Relaxed structures: P21/c Pd7Se2(10-1) on P42/mnm MgSb2O6(001)

2 cells of Pd7Se2(10-1) on 5 of MgSb2O6(001), with [010] along [120]; the film is strained by −2.5% and −3.1% in the plane and +4.1% along its normal. The learned potential PET-MAD placed the film on the substrate, for up to three pairs of terminations. DFT then relaxed up to 6 Å on each side of the interface, with the rest of the substrate held and the rest of the film rigid, and the same atoms of each slab alone.

The interface (20 Mg, 120 O, 70 Pd, 40 Sb and 20 Se atoms), relaxed in r2SCAN+rVV10:
270
Lattice="4.6503 9.3006 0 -9.3006 4.6503 0 0 0 44.8" pbc="T T F"
O -5.927 3.37 7.039
O -1.277 3.37 7.039
O -8.02 5.928 7.042
O -3.37 5.928 7.042
O 1.28 5.928 7.042
O -5.927 8.02 7.039
O -1.277 8.02 7.039
O 3.373 8.02 7.039
O -3.37 10.578 7.042
O 1.28 10.578 7.042
Sb 0 0 7.478
Sb -4.65 4.65 7.478
Sb 0 4.65 7.478
Sb -4.65 9.3 7.478
Sb 0 9.3 7.478
Mg -2.326 2.324 8.653
Mg -6.976 6.974 8.653
Mg -2.326 6.974 8.653
Mg 2.325 6.974 8.653
Mg -2.326 11.624 8.653
O -0.915 0.913 8.954
O -3.736 3.735 8.954
O 0.914 3.735 8.954
O -5.565 5.564 8.954
O -0.915 5.564 8.954
O -3.736 8.385 8.954
O 0.914 8.385 8.954
O -5.565 10.214 8.954
O -0.915 10.214 8.954
O -3.736 13.035 8.954
O -6.056 3.246 10.45
O -1.405 3.246 10.45
O -6.056 7.896 10.45
O -1.405 7.896 10.45
O 3.245 7.897 10.45
Sb -9.299 4.649 10.49
Sb -4.649 4.649 10.49
Sb 0.001 4.649 10.49
O -7.896 6.054 10.451
O -3.246 6.054 10.451
O 1.405 6.054 10.451
Sb -4.649 9.299 10.49
Sb 0.001 9.299 10.49
O -3.246 10.704 10.451
O 1.405 10.704 10.451
Sb -2.325 2.325 11.949
Sb -6.975 6.975 11.949
Sb -2.325 6.975 11.949
Sb 2.326 6.975 11.949
Sb -2.325 11.625 11.949
O -0.921 0.924 11.955
O -3.727 3.727 11.956
O 0.923 3.727 11.956
O -5.572 5.574 11.955
O -0.921 5.574 11.955
O -3.727 8.378 11.956
O 0.923 8.378 11.956
O -5.572 10.225 11.955
O -0.921 10.225 11.955
O -3.727 13.028 11.956
Mg 0 0 13.518
O -6.087 3.213 13.518
O -1.437 3.213 13.518
Mg -4.65 4.65 13.518
Mg 0 4.65 13.518
O -7.864 6.087 13.518
O -3.213 6.087 13.518
O 1.437 6.087 13.518
O -6.087 7.864 13.518
O -1.437 7.864 13.518
O 3.213 7.864 13.518
Mg -4.65 9.301 13.518
Mg 0 9.301 13.518
O -3.213 10.737 13.518
O 1.437 10.737 13.518
O -0.921 0.921 15.104
Sb -2.325 2.325 15.069
O -3.729 3.729 15.104
O 0.921 3.729 15.104
O -5.571 5.571 15.104
O -0.921 5.571 15.104
Sb -6.975 6.975 15.069
Sb -2.325 6.975 15.069
Sb 2.325 6.975 15.069
O -3.729 8.38 15.104
O 0.921 8.38 15.104
O -5.571 10.221 15.104
O -0.921 10.221 15.104
Sb -2.325 11.626 15.069
O -3.729 13.03 15.104
Sb 0 0 16.595
O -6.055 3.246 16.56
O -1.404 3.246 16.56
Sb -4.65 4.65 16.595
Sb 0 4.65 16.595
O -7.896 6.055 16.56
O -3.246 6.055 16.56
O 1.404 6.055 16.56
O -6.055 7.896 16.56
O -1.404 7.896 16.56
O 3.246 7.896 16.56
Sb -4.65 9.301 16.595
Sb 0 9.301 16.595
O -3.246 10.705 16.56
O 1.404 10.705 16.56
O -0.888 0.888 18.145
Mg -2.325 2.325 18.145
O -3.762 3.762 18.145
O 0.888 3.762 18.145
O -5.539 5.539 18.145
O -0.888 5.539 18.145
Mg -6.975 6.975 18.145
Mg -2.325 6.975 18.145
Mg 2.325 6.975 18.145
O -3.762 8.412 18.145
O 0.888 8.412 18.145
O -5.539 10.189 18.145
O -0.888 10.189 18.145
Mg -2.325 11.626 18.145
O -3.762 13.063 18.145
O -6.044 3.241 19.721
O -1.398 3.258 19.709
Sb -4.652 4.649 19.704
Sb 0.01 4.661 19.706
O -7.903 6.048 19.72
O -3.245 6.039 19.715
O 1.398 6.074 19.749
O -6.052 7.889 19.728
O -1.401 7.892 19.715
Sb -4.654 9.299 19.692
Sb -0.003 9.294 19.695
Sb 4.648 9.295 19.71
O -3.254 10.712 19.722
O 1.41 10.687 19.715
O 3.235 7.913 19.752
O -0.897 0.934 21.205
Sb -2.31 2.32 21.168
O -3.726 3.711 21.189
O 0.934 3.734 21.188
O -5.587 5.54 21.204
O -0.906 5.579 21.21
Sb -6.984 6.955 21.2
Sb -2.33 6.967 21.18
Sb 2.315 6.994 21.247
O -3.741 8.373 21.17
O 0.902 8.381 21.205
O -0.927 10.213 21.181
O -5.587 10.252 21.156
Sb -2.32 11.632 21.195
O -3.703 13.055 21.213
O -1.345 3.234 22.684
O -3.26 6.03 22.698
O -6.111 7.94 22.695
O -3.28 10.736 22.681
O 1.457 10.765 22.744
O -6.054 3.107 22.807
O -7.827 6.107 22.809
O 1.502 6.088 22.835
O -1.504 7.835 22.754
O 3.214 7.945 22.783
Mg -0.019 9.303 22.82
Mg -4.751 9.383 22.764
Mg -4.638 4.556 22.895
Mg -9.236 4.666 22.923
Mg 0.091 4.655 22.881
Sb -2.194 2.363 24.196
Sb -2.575 7.025 24.227
Sb -6.853 7.068 24.28
O 0.764 8.257 24.347
O -3.889 8.436 24.271
Sb -2.373 11.44 24.276
O -5.518 5.638 24.366
Sb 2.358 7.112 24.376
O -0.999 10.102 24.422
O -5.618 10.324 24.418
O -0.952 0.905 24.504
O 0.871 3.579 24.495
O -3.483 3.765 24.514
O -1.021 5.536 24.509
O -3.556 12.996 24.533
Pd -4.089 9.916 25.723
Pd -6.62 4.485 25.799
Pd -0.768 8.414 25.762
Se -0.596 5.84 26.25
Pd 3.09 8.981 26.245
Se 1.214 10.671 26.4
Pd 1.071 4.076 26.536
Pd -5.758 7.747 26.649
Pd -3.782 3.785 26.696
Pd -3.099 6.687 26.813
Pd -3.956 12.356 26.831
Pd -1.273 2.455 26.877
Pd 1.391 6.964 26.941
Pd -1.391 11.331 27.019
Se -2.523 9.142 27.344
Pd -8.112 6.088 27.396
Se -5.291 5.49 27.503
Pd -5.674 10.454 27.708
Pd -1.665 4.776 28.157
Pd 0.513 9.386 28.244
Se -7.161 8.92 28.73
Se -4.696 13.728 28.685
Pd -6.682 4.035 28.978
Pd -4.267 8.607 29.1
Pd -4.277 2.753 29.188
Pd -1.837 7.333 29.33
Pd 2.559 7.772 29.299
Pd 0.14 3.053 29.38
Pd -1.917 1.208 29.485
Pd 0.468 5.839 29.53
Pd -6.419 6.832 29.628
Pd -1.827 10.172 29.644
Pd -4.112 11.575 29.637
Pd -4.04 5.459 29.72
Se -2.148 3.547 30.193
Se 0.292 8.139 30.261
Pd -6.251 10.135 30.726
Pd -8.593 5.475 30.751
Se -3.54 7.337 31.249
Se -1.224 11.966 31.205
Pd -1.55 5.456 31.634
Pd 0.776 10.106 31.634
Pd 0.885 4.113 31.798
Pd -6.037 5.076 31.829
Pd 3.21 8.764 31.798
Pd -3.712 9.726 31.829
Pd -3.699 3.508 32.143
Pd -5.795 7.832 32.145
Pd -1.374 8.158 32.143
Pd -3.47 12.483 32.145
Pd -1.172 2.347 32.297
Pd 1.153 6.997 32.297
Se -7.731 6.503 32.852
Se -5.406 11.153 32.852
Pd -4.003 6.076 33.302
Pd -1.678 10.726 33.302
Se -0.072 5.436 33.732
Se 2.253 10.086 33.732
Pd -9.092 4.954 34.152
Pd -6.767 9.604 34.152
Pd -2.117 4.191 34.312
Pd 0.208 8.841 34.312
Pd -6.47 4.076 34.366
Pd -4.145 8.726 34.366
Pd -4.161 2.336 34.585
Pd 0.413 3.15 34.591
Pd -1.836 6.986 34.585
Pd 2.738 7.801 34.591
Pd -6.291 6.98 35.096
Pd -3.966 11.631 35.096
Se -4.319 4.722 35.335
Se -1.994 9.372 35.335
Pd -1.66 1.838 35.801
Pd 0.665 6.488 35.801
Pd -3.765 6.732 36.579
Pd -1.44 11.383 36.579
Pd -1.464 5.174 36.839
Pd -8.45 5.926 36.779
Pd 0.861 9.824 36.839
Pd -6.125 10.576 36.779
Pd 1.163 4.035 37.011
Pd 3.489 8.685 37.011
Pd -5.979 4.864 37.106
Pd -3.654 9.514 37.106
Pd -3.558 3.332 37.186
Pd -1.232 7.982 37.186
Se -5.754 8.141 37.242
Se -3.428 12.791 37.242
Se -0.905 2.999 37.782
Se 1.42 7.65 37.782

The strained slab of P21/c Pd7Se2(10-1) alone (70 Pd and 20 Se atoms), relaxed in r2SCAN+rVV10:
90
Lattice="4.6503 9.3006 0 -9.3006 4.6503 0 0 0 25.6" pbc="T T F"
Pd -6.397 4.37 6.723
Pd -4.07 9.024 6.725
Se -1.074 6.131 7.105
Se 1.252 10.781 7.105
Pd -3.726 3.841 7.823
Pd 0.709 4.199 7.814
Pd -1.401 8.491 7.823
Pd 3.034 8.849 7.814
Pd -6.094 7.706 7.877
Pd -3.77 12.354 7.877
Pd -3.413 6.657 7.989
Pd -1.087 11.307 7.989
Pd -1.392 2.338 8.167
Pd 0.932 6.988 8.167
Pd -8.178 5.954 8.338
Pd -5.855 10.604 8.337
Se -5.449 5.466 8.522
Se -3.122 10.116 8.526
Pd -1.635 4.882 9.155
Pd 0.691 9.532 9.155
Se -7.056 9.04 9.734
Se -4.73 13.69 9.734
Pd -6.664 3.98 10.128
Pd -4.339 8.63 10.128
Pd -4.23 2.713 10.304
Pd -1.905 7.363 10.304
Pd 0.206 3.091 10.377
Pd 2.532 7.741 10.377
Pd -1.874 1.213 10.649
Pd 0.451 5.863 10.649
Pd -6.462 6.858 10.679
Pd -4.136 11.508 10.679
Pd -4.075 5.462 10.785
Pd -1.749 10.112 10.787
Se -2.109 3.604 11.189
Se 0.216 8.254 11.189
Pd -8.589 5.488 11.799
Pd -6.264 10.138 11.799
Se -3.53 7.343 12.27
Se -1.205 11.994 12.27
Pd -1.55 5.46 12.677
Pd 0.776 10.111 12.677
Pd 0.885 4.118 12.841
Pd 3.21 8.768 12.841
Pd -6.037 5.08 12.872
Pd -3.712 9.731 12.872
Pd -3.699 3.512 13.185
Pd -5.795 7.837 13.187
Pd -1.374 8.163 13.185
Pd -3.47 12.487 13.187
Pd -1.172 2.352 13.34
Pd 1.153 7.002 13.34
Se -7.731 6.508 13.894
Se -5.406 11.158 13.894
Pd -4.003 6.08 14.344
Pd -1.678 10.73 14.344
Se -0.072 5.441 14.775
Se 2.253 10.091 14.775
Pd -9.092 4.958 15.194
Pd -6.767 9.608 15.194
Pd -6.47 4.081 15.409
Pd -2.117 4.195 15.355
Pd -4.145 8.731 15.409
Pd 0.208 8.845 15.355
Pd -4.161 2.34 15.628
Pd 0.413 3.155 15.633
Pd -1.836 6.991 15.628
Pd 2.738 7.805 15.633
Pd -6.291 6.985 16.138
Pd -3.966 11.635 16.138
Se -4.319 4.726 16.378
Se -1.994 9.377 16.378
Pd -1.66 1.843 16.844
Pd 0.665 6.493 16.844
Pd -3.765 6.737 17.621
Pd -1.44 11.387 17.621
Pd -8.45 5.93 17.822
Pd -6.125 10.58 17.822
Pd -1.464 5.178 17.881
Pd 0.861 9.829 17.881
Pd 1.163 4.04 18.053
Pd -5.979 4.869 18.149
Pd 3.489 8.69 18.053
Pd -3.654 9.519 18.149
Pd -3.558 3.336 18.228
Pd -1.232 7.986 18.228
Se -5.754 8.146 18.285
Se -3.428 12.796 18.285
Se -0.905 3.004 18.824
Se 1.42 7.654 18.824

The interface (20 Mg, 120 O, 70 Pd, 40 Sb and 20 Se atoms), relaxed in r2SCAN+rVV10:
270
Lattice="4.6503 9.3006 0 -9.3006 4.6503 0 0 0 44.8" pbc="T T F"
O -5.927 3.37 6.954
O -1.277 3.37 6.954
O -8.02 5.928 6.958
O -3.37 5.928 6.958
O 1.28 5.928 6.958
O -5.927 8.02 6.954
O -1.277 8.02 6.954
O 3.373 8.02 6.954
O -3.37 10.578 6.958
O 1.28 10.578 6.958
Sb 0 0 7.394
Sb -4.65 4.65 7.394
Sb 0 4.65 7.394
Sb -4.65 9.3 7.394
Sb 0 9.3 7.394
Mg -2.326 2.324 8.568
Mg -6.976 6.974 8.568
Mg -2.326 6.974 8.568
Mg 2.325 6.974 8.568
Mg -2.326 11.624 8.568
O -0.915 0.913 8.87
O -3.736 3.735 8.87
O 0.914 3.735 8.87
O -5.565 5.564 8.87
O -0.915 5.564 8.87
O -3.736 8.385 8.87
O 0.914 8.385 8.87
O -5.565 10.214 8.87
O -0.915 10.214 8.87
O -3.736 13.035 8.87
O -6.056 3.246 10.366
O -1.405 3.246 10.366
Sb -9.299 4.649 10.406
Sb -4.649 4.649 10.406
Sb 0.001 4.649 10.406
O -7.896 6.054 10.367
O -3.246 6.054 10.367
O 1.405 6.054 10.367
O -6.056 7.896 10.366
O -1.405 7.896 10.366
O 3.245 7.897 10.366
Sb -4.649 9.299 10.406
Sb 0.001 9.299 10.406
O -3.246 10.704 10.367
O 1.405 10.704 10.367
O -0.921 0.924 11.871
Sb -2.325 2.325 11.865
O -3.727 3.727 11.872
O 0.923 3.727 11.872
O -5.572 5.574 11.871
O -0.921 5.574 11.871
Sb -6.975 6.975 11.865
Sb -2.325 6.975 11.865
Sb 2.326 6.975 11.865
O -3.727 8.378 11.872
O 0.923 8.378 11.872
O -5.572 10.225 11.871
O -0.921 10.225 11.871
Sb -2.325 11.625 11.865
O -3.727 13.028 11.872
Mg 0 0 13.434
O -6.087 3.213 13.434
O -1.437 3.213 13.434
Mg -4.65 4.65 13.434
Mg 0 4.65 13.434
O -7.864 6.087 13.434
O -3.213 6.087 13.434
O 1.437 6.087 13.434
O -6.087 7.864 13.434
O -1.437 7.864 13.434
O 3.213 7.864 13.434
Mg -4.65 9.301 13.434
Mg 0 9.301 13.434
O -3.213 10.737 13.434
O 1.437 10.737 13.434
O -0.921 0.921 15.02
Sb -2.325 2.325 14.985
O -3.729 3.729 15.02
O 0.921 3.729 15.02
O -5.571 5.571 15.02
O -0.921 5.571 15.02
Sb -6.975 6.975 14.985
Sb -2.325 6.975 14.985
Sb 2.325 6.975 14.985
O -3.729 8.38 15.02
O 0.921 8.38 15.02
O -5.571 10.221 15.02
O -0.921 10.221 15.02
Sb -2.325 11.626 14.985
O -3.729 13.03 15.02
Sb 0 0 16.511
O -6.055 3.246 16.476
O -1.404 3.246 16.476
Sb -4.65 4.65 16.511
Sb 0 4.65 16.511
O -7.896 6.055 16.476
O -3.246 6.055 16.476
O 1.404 6.055 16.476
O -6.055 7.896 16.476
O -1.404 7.896 16.476
O 3.246 7.896 16.476
Sb -4.65 9.301 16.511
Sb 0 9.301 16.511
O -3.246 10.705 16.476
O 1.404 10.705 16.476
O -0.888 0.888 18.061
Mg -2.325 2.325 18.061
O -3.762 3.762 18.061
O 0.888 3.762 18.061
O -5.539 5.539 18.061
O -0.888 5.539 18.061
Mg -6.975 6.975 18.061
Mg -2.325 6.975 18.061
Mg 2.325 6.975 18.061
O -3.762 8.412 18.061
O 0.888 8.412 18.061
O -5.539 10.189 18.061
O -0.888 10.189 18.061
Mg -2.325 11.626 18.061
O -3.762 13.063 18.061
O -6.06 3.262 19.64
O -1.404 3.251 19.631
Sb -4.644 4.66 19.611
Sb 0.004 4.655 19.614
O -7.886 6.031 19.648
O -3.234 6.055 19.642
O 1.41 6.054 19.648
O -6.05 7.888 19.649
O -1.407 7.916 19.64
O 3.236 7.908 19.646
Sb -4.653 9.292 19.62
Sb 0.004 9.302 19.625
Sb 4.647 9.297 19.615
O -3.241 10.687 19.637
O 1.401 10.7 19.629
O -0.929 0.918 21.107
Sb -2.332 2.324 21.095
O -3.736 3.721 21.09
O 0.925 3.696 21.084
O -5.538 5.585 21.113
O -0.892 5.586 21.101
Sb -6.969 6.954 21.129
Sb -2.301 6.984 21.114
Sb 2.32 6.988 21.132
O -3.736 8.364 21.129
O 0.912 8.395 21.132
O -5.572 10.229 21.098
O -0.919 10.235 21.123
Sb -2.332 11.628 21.103
O -3.756 13.007 21.106
O -1.386 3.245 22.589
O -3.129 6.003 22.637
O 1.425 6.039 22.645
O -3.235 10.723 22.647
O -6.11 3.239 22.66
Mg -4.632 4.625 22.743
Mg 0.103 4.553 22.75
O -7.808 6.001 22.681
O 3.176 7.83 22.718
O -6.167 7.927 22.681
O -1.435 7.881 22.711
O 1.432 10.814 22.683
Mg -4.711 9.333 22.755
Mg 4.598 9.283 22.754
Mg -0.026 9.385 22.849
Sb -2.214 2.423 24.152
Sb -2.193 6.782 24.169
Sb -6.933 6.917 24.221
Sb 2.174 6.942 24.231
Sb -2.403 11.668 24.161
O -0.991 0.899 24.336
O -0.72 5.535 24.268
O -5.354 5.767 24.255
O -3.71 8.287 24.289
O -3.775 13.024 24.3
O 0.79 3.423 24.437
O -3.651 3.699 24.359
O 0.954 8.464 24.352
O -5.644 10.262 24.359
O -1.017 10.375 24.487
Pd -3.97 5.232 25.801
Pd 2.113 9.66 25.796
Pd 0.455 5.576 26.011
Pd -6.338 8.841 26.024
Pd -4.228 10.933 26.021
Se -3.912 8.607 26.057
Pd -0.585 2.96 26.234
Pd -4.478 13.638 26.177
Se -6.197 4.033 26.341
Pd -1.759 9.698 26.503
Pd -4.357 2.354 26.696
Pd -7.279 6.226 26.711
Pd -1.984 6.981 26.75
Pd 2.672 7.206 26.826
Se -2.131 4.582 27.247
Se 0.411 9.251 27.374
Pd -4.837 7.088 27.682
Pd -2.603 11.942 27.923
Se -0.646 0.899 28.071
Se 1.526 5.514 28.17
Pd -2.595 2.747 28.778
Pd -0.229 7.393 28.844
Pd -5.071 4.062 28.86
Pd -7.496 7.817 28.881
Pd -2.698 8.666 28.881
Pd -5.435 9.59 28.938
Pd -5.126 12.463 28.96
Pd -0.49 4.656 29.237
Pd -7.759 4.995 29.197
Pd 1.954 9.355 29.273
Pd -2.952 5.792 29.353
Pd -0.62 10.457 29.353
Se -5.759 6.251 29.776
Se -3.52 10.782 29.821
Pd -0.277 2.129 30.307
Pd 2.089 6.759 30.301
Se -4.151 2.713 30.871
Se -1.824 7.337 30.889
Pd -4.521 7.79 31.191
Pd -2.201 12.391 31.213
Pd -7.046 8.921 31.421
Pd -4.721 13.571 31.421
Pd -2.123 3.961 31.451
Pd 0.203 8.611 31.451
Pd -4.78 4.891 31.765
Pd -0.063 5.809 31.767
Pd -2.455 9.541 31.765
Pd 2.262 10.459 31.767
Pd -7.225 6.216 31.919
Pd -4.9 10.867 31.919
Se 0.127 3.439 32.365
Se 2.452 8.089 32.365
Pd -2.617 6.214 32.873
Pd -0.292 10.864 32.873
Se -7.733 4.336 33.404
Se -5.408 8.986 33.404
Pd -0.399 1.527 33.816
Pd 1.926 6.177 33.816
Pd -5.209 6.602 33.946
Pd -2.884 11.252 33.946
Pd -2.793 2.946 33.977
Pd -0.468 7.596 33.977
Pd -5.457 3.839 34.236
Pd -3.131 8.49 34.236
Pd -7.558 8.085 34.271
Pd -5.233 12.736 34.271
Pd -0.708 4.707 34.515
Pd 1.617 9.357 34.515
Se -3.448 5.138 34.938
Se -1.123 9.789 34.938
Pd -7.312 5.626 35.45
Pd -4.987 10.277 35.45
Se -1.809 1.601 36.008
Se 0.516 6.252 36.008
Pd -2.23 6.74 36.268
Pd 0.095 11.39 36.268
Pd -4.746 7.754 36.479
Pd -2.421 12.405 36.479
Pd 0.188 2.765 36.646
Pd 2.513 7.416 36.646
Pd -2.457 3.817 36.789
Pd 2.184 4.584 36.761
Pd -4.982 4.96 36.834
Pd -0.132 8.468 36.789
Pd 4.509 9.234 36.761
Pd -2.657 9.61 36.834
Se -6.759 6.876 37.487
Se -4.434 11.526 37.487
Pd -0.421 5.193 37.855
Pd 1.904 9.843 37.855

The strained slab of P21/c Pd7Se2(10-1) alone (70 Pd and 20 Se atoms), relaxed in r2SCAN+rVV10:
90
Lattice="4.6503 9.3006 0 -9.3006 4.6503 0 0 0 25.6" pbc="T T F"
Se -6.57 3.811 6.758
Se -4.244 8.461 6.758
Se -2.09 4.316 7.278
Se 0.236 8.966 7.28
Pd -6.873 8.764 7.363
Pd -4.548 13.413 7.362
Pd -4.478 4.84 7.548
Pd -0.01 5.645 7.479
Pd -2.152 9.49 7.548
Pd 2.316 10.295 7.478
Pd -7.121 5.965 7.736
Pd -4.795 10.615 7.736
Pd -2.489 6.743 7.802
Pd -0.163 11.393 7.803
Pd -0.14 2.875 7.987
Pd 2.185 7.525 7.987
Pd -4.984 7.283 8.76
Pd -2.658 11.933 8.76
Se -0.661 0.833 9.206
Se 1.664 5.483 9.207
Pd -2.645 3.101 9.429
Pd -0.321 7.75 9.43
Pd -5.201 3.922 9.982
Pd -7.48 7.753 9.974
Pd -2.877 8.572 9.981
Pd -5.155 12.404 9.973
Pd -0.458 4.804 10.198
Pd -7.748 4.96 10.21
Pd 1.867 9.455 10.197
Pd -5.424 9.61 10.21
Pd -3.071 5.736 10.386
Pd -0.746 10.386 10.387
Se -5.683 6.196 10.814
Se -3.359 10.846 10.814
Pd -0.352 2.167 11.244
Pd 1.974 6.817 11.243
Se -4.028 2.627 11.732
Se -1.703 7.277 11.732
Pd -4.502 7.762 12.283
Pd -2.177 12.412 12.283
Pd -2.095 3.953 12.429
Pd 0.23 8.603 12.429
Pd -7.018 8.913 12.398
Pd -4.693 13.563 12.398
Pd -4.752 4.882 12.743
Pd -0.035 5.8 12.744
Pd -2.427 9.533 12.743
Pd 2.29 10.45 12.744
Pd -7.197 6.208 12.897
Pd -4.872 10.858 12.897
Se 0.155 3.43 13.343
Se 2.48 8.08 13.343
Pd -2.59 6.205 13.85
Pd -0.264 10.855 13.85
Se -7.705 4.327 14.381
Se -5.38 8.977 14.381
Pd -0.371 1.518 14.794
Pd 1.954 6.169 14.794
Pd -5.181 6.593 14.923
Pd -2.856 11.243 14.923
Pd -2.766 2.938 14.954
Pd -0.44 7.588 14.954
Pd -5.429 3.831 15.214
Pd -7.53 8.077 15.249
Pd -3.104 8.481 15.214
Pd -5.205 12.727 15.249
Pd -0.68 4.698 15.493
Pd 1.645 9.348 15.493
Se -3.42 5.13 15.916
Se -1.095 9.78 15.916
Pd -7.285 5.618 16.427
Pd -4.96 10.268 16.427
Se -1.782 1.593 16.986
Se 0.543 6.243 16.986
Pd -2.203 6.731 17.245
Pd 0.122 11.381 17.245
Pd -4.719 7.746 17.457
Pd -2.394 12.396 17.457
Pd 0.216 2.757 17.623
Pd 2.541 7.407 17.623
Pd 2.212 4.576 17.738
Pd 4.537 9.226 17.738
Pd -2.429 3.809 17.767
Pd -4.954 4.951 17.811
Pd -0.104 8.459 17.767
Pd -2.629 9.601 17.811
Se -6.731 6.867 18.464
Se -4.406 11.517 18.464
Pd -0.394 5.184 18.832
Pd 1.932 9.834 18.832
